Relaxed crystal structures

AlP (P42/mnm), relaxed in HSE06:
{"group": "P4_2/mnm", "cell": {"a": 6.643, "c": 3.897}, "sites": [["Al", "4g", 0.3274, 0.6726, 0], ["P", "4f", 0.3134, 0.3134, 0]]}

AlP (Aem2), relaxed in HSE06:
{"group": "Aem2", "cell": {"a": 6.992, "b": 11.798, "c": 6.331}, "sites": [["Al", "8d", 0.1477, 0.095, 0], ["P", "8d", 0.1761, 0.0942, 0.3747], ["Al", "4c", 0.349, 0.25, 0.5065], ["P", "4c", 0.333, 0.25, 0.8789]]}

Li3AlP2 (Ibam), relaxed in HSE06:
{"group": "Ibam", "cell": {"a": 11.588, "b": 5.841, "c": 5.806}, "sites": [["Al", "4a", 0, 0, 0.25], ["Li", "4b", 0.5, 0, 0.25], ["Li", "8f", 0.2549, 0, 0.25], ["P", "8j", 0.1171, 0.2273, 0]]}

AlP (Cmc21), relaxed in HSE06:
{"group": "Cmc2_1", "cell": {"a": 3.888, "b": 20.149, "c": 6.465}, "sites": [["Al", "4a", 0, 0.0556, 0.002], ["P", "4a", 0, 0.0548, 0.3717], ["Al", "4a", 0, 0.6066, 0.5051], ["P", "4a", 0, 0.6083, 0.8753], ["Al", "4a", 0, 0.726, 0.839], ["P", "4a", 0, 0.7242, 0.4714]]}

Mg3Al2P4 (I222), relaxed in HSE06:
{"group": "I222", "cell": {"a": 11.377, "b": 5.964, "c": 5.798}, "sites": [["Al", "2a", 0, 0, 0], ["Al", "2c", 0, 0, 0.5], ["Mg", "2b", 0.5, 0, 0], ["Mg", "4f", 0.2692, 0, 0.5], ["P", "8k", 0.1187, 0.2194, 0.2526]]}

Li3AlP2 (P42/mcm), relaxed in HSE06:
{"group": "P4_2/mcm", "cell": {"a": 5.812, "c": 5.806}, "sites": [["Al", "2b", 0, 0, 0.25], ["Li", "2d", 0.5, 0.5, 0.25], ["Li", "4e", 0, 0.5, 0.25], ["P", "4i", 0.2317, 0.2317, 0]]}

InAl3P4 (Pm), relaxed in HSE06:
{"group": "Pm", "cell": {"a": 6.817, "b": 3.94, "c": 6.462, "beta": 90.05}, "sites": [["In", "1a", 0.333, 0, 0], ["Al", "1a", 0.6693, 0, 0.4974], ["Al", "1b", 0.8308, 0.5, -0.0026], ["Al", "1b", 0.1606, 0.5, 0.4972], ["P", "1a", 0.3326, 0, 0.393], ["P", "1a", 0.6811, 0, 0.8668], ["P", "1b", 0.83, 0.5, 0.3682], ["P", "1b", 0.1485, 0.5, 0.8623]]}
